Relaxed structures: In0.1875Al0.3125Ga0.5As0.75P0.25/In0.8125Ga0.1875As0.0625P0.9375 on Al0.75Ga0.25As(001)

Each layer is strained to the substrate's lattice, and an alloy is one quasirandom cell.

Bulk In0.1875Al0.3125Ga0.5As0.75P0.25, strained in its (001) plane (5 Al, 12 As, 8 Ga, 3 In and 4 P atoms), relaxed in r2SCAN+rVV10:
32
Lattice="8.0073 0 0 0 8.0073 0 0 0 11.4029" pbc="T T T"
In 8.001 4.005 0.626
Al 0 8.005 0.62
In 4.008 4.009 0.718
Ga 4 8 0.72
As 1.986 8.006 2.1
As 6.02 8.003 2.095
As 1.971 4.013 2.309
As 6.035 4.014 2.309
Al 2.013 1.946 3.596
Al 5.994 1.951 3.579
Ga 1.97 6.072 3.627
Al 6.04 6.064 3.61
As 7.999 1.88 4.943
P 7.998 6.124 4.941
As 4.012 1.982 5.033
As 4.012 6.027 5.026
Ga 4.004 4.009 6.45
In 8.003 4.044 6.374
Ga 7.964 7.96 6.414
Ga 4.05 8.003 6.474
As 1.982 7.998 7.801
P 6.03 8 7.807
As 2.064 4.007 7.933
As 5.938 4.007 7.938
Al 6.047 1.911 9.226
Ga 6.036 6.095 9.231
Ga 1.967 1.949 9.263
Ga 1.97 6.054 9.271
As 4.014 1.892 10.613
P 8.001 1.899 10.592
As 4.011 6.113 10.616
P 7.998 6.105 10.592

Bulk In0.8125Ga0.1875As0.0625P0.9375, strained in its (001) plane (1 As, 3 Ga, 13 In and 15 P atoms), relaxed in r2SCAN+rVV10:
32
Lattice="8.0073 0 0 0 8.0073 0 0 0 11.9358" pbc="T T T"
In 0.04 4.044 0.744
In 3.961 4.045 0.734
In 0.037 7.966 0.746
In 3.959 7.957 0.735
P 6.001 4.023 2.2
P 6.007 7.985 2.223
P 2.004 4.109 2.324
P 1.991 7.892 2.347
In 2.018 2.01 3.724
In 5.993 2.015 3.72
Ga 1.986 5.983 3.763
In 6.027 5.988 3.759
P 3.906 6.004 5.13
P 0.1 5.911 5.224
P 3.998 1.998 5.25
As 0.014 2.099 5.346
In 3.972 4.042 6.712
In 3.961 7.965 6.712
Ga 0.044 4.088 6.751
In 0.036 7.929 6.752
P 6.101 4.032 8.095
P 1.919 4.112 8.215
P 5.99 7.999 8.191
P 2.01 7.905 8.309
In 1.985 2.026 9.673
In 6.023 2.033 9.668
Ga 1.989 5.989 9.675
In 6.013 5.989 9.68
P 0.101 6.004 11.094
P 3.898 5.988 11.07
P 0.009 2.003 11.216
P 3.994 2.01 11.191

A superlattice of the two layers (9 Al, 21 As, 14 Ga, 25 In and 27 P atoms), relaxed in r2SCAN:
96
Lattice="8.0073 0 0 0 8.0073 0 0 0 35.0086" pbc="T T T"
In 3.975 4.038 0.739
Ga 3.982 7.977 0.694
In 0.022 4.08 0.766
Al 0.017 7.948 0.754
As 5.98 7.961 2.129
As 2.024 7.996 2.17
As 5.995 4.033 2.348
As 2.006 4.02 2.407
Al 5.978 1.94 3.584
Al 2.028 1.938 3.653
Ga 1.996 6.078 3.702
Al 6.017 6.057 3.672
As 7.986 1.873 4.952
P 7.997 6.122 4.972
As 4.024 1.978 5.075
As 4.017 6.026 5.103
In 7.998 4.034 6.393
Ga 7.958 7.961 6.436
Ga 4.054 0 6.52
Ga 4.006 4 6.493
As 1.976 7.999 7.823
P 6.034 8.001 7.832
As 2.058 4.002 7.957
As 5.941 4.004 7.967
Al 6.045 1.908 9.242
Ga 6.034 6.097 9.247
Ga 1.963 1.945 9.281
Ga 1.967 6.054 9.289
As 4.015 1.877 10.623
P 7.995 1.894 10.593
As 4.013 6.118 10.633
P 7.992 6.102 10.6
In 7.988 3.995 12.02
Al 8.001 8.006 12.015
In 4.021 3.999 12.11
Ga 4.004 8 12.152
As 1.96 0.001 13.496
As 6.045 0.001 13.515
As 1.972 4.003 13.665
As 6.036 3.994 13.711
Al 6.014 1.949 15.015
Al 1.991 1.96 14.973
Ga 1.942 6.05 14.981
Al 6.064 6.049 14.995
P 0.002 6.035 16.337
As 4.001 6.047 16.307
As 0.021 1.965 16.386
As 3.981 1.953 16.374
In 3.979 4.035 17.926
In 0.022 4.059 17.912
In 0.023 7.942 17.983
In 3.976 7.965 18.038
P 6.008 4.007 19.404
P 1.998 4.116 19.492
P 6.027 7.996 19.489
P 1.974 7.879 19.577
In 2.009 2.023 20.908
In 6.008 2.029 20.958
Ga 1.986 5.965 20.971
In 6.027 5.969 20.97
P 3.905 5.996 22.333
P 3.986 1.999 22.443
P 0.101 5.904 22.426
As 0.032 2.105 22.56
In 3.972 4.036 23.908
Ga 0.048 4.093 23.95
In 0.038 7.928 23.947
In 3.958 7.966 23.906
P 6.104 4.034 25.277
P 1.919 4.113 25.4
P 5.992 8.003 25.385
P 2.009 7.904 25.508
In 1.982 2.036 26.854
In 6.032 2.046 26.852
Ga 1.986 5.979 26.858
In 6.019 5.984 26.863
P 3.899 5.963 28.235
P 0.104 5.991 28.279
P 0.013 2.029 28.405
P 3.996 2.046 28.358
In 0.044 7.973 29.832
In 3.959 7.964 29.766
In 0.045 4.054 29.898
In 3.96 4.055 29.88
P 5.985 7.979 31.251
P 5.998 4.037 31.354
P 2.023 7.909 31.389
P 2.011 4.125 31.491
In 2.04 1.975 32.825
In 5.961 1.965 32.78
Ga 2.008 6.061 32.859
In 6.005 6.052 32.856
P 0.101 6.115 34.278
P 3.907 6.1 34.275
P 4.012 1.915 34.376
As 7.993 1.912 34.371
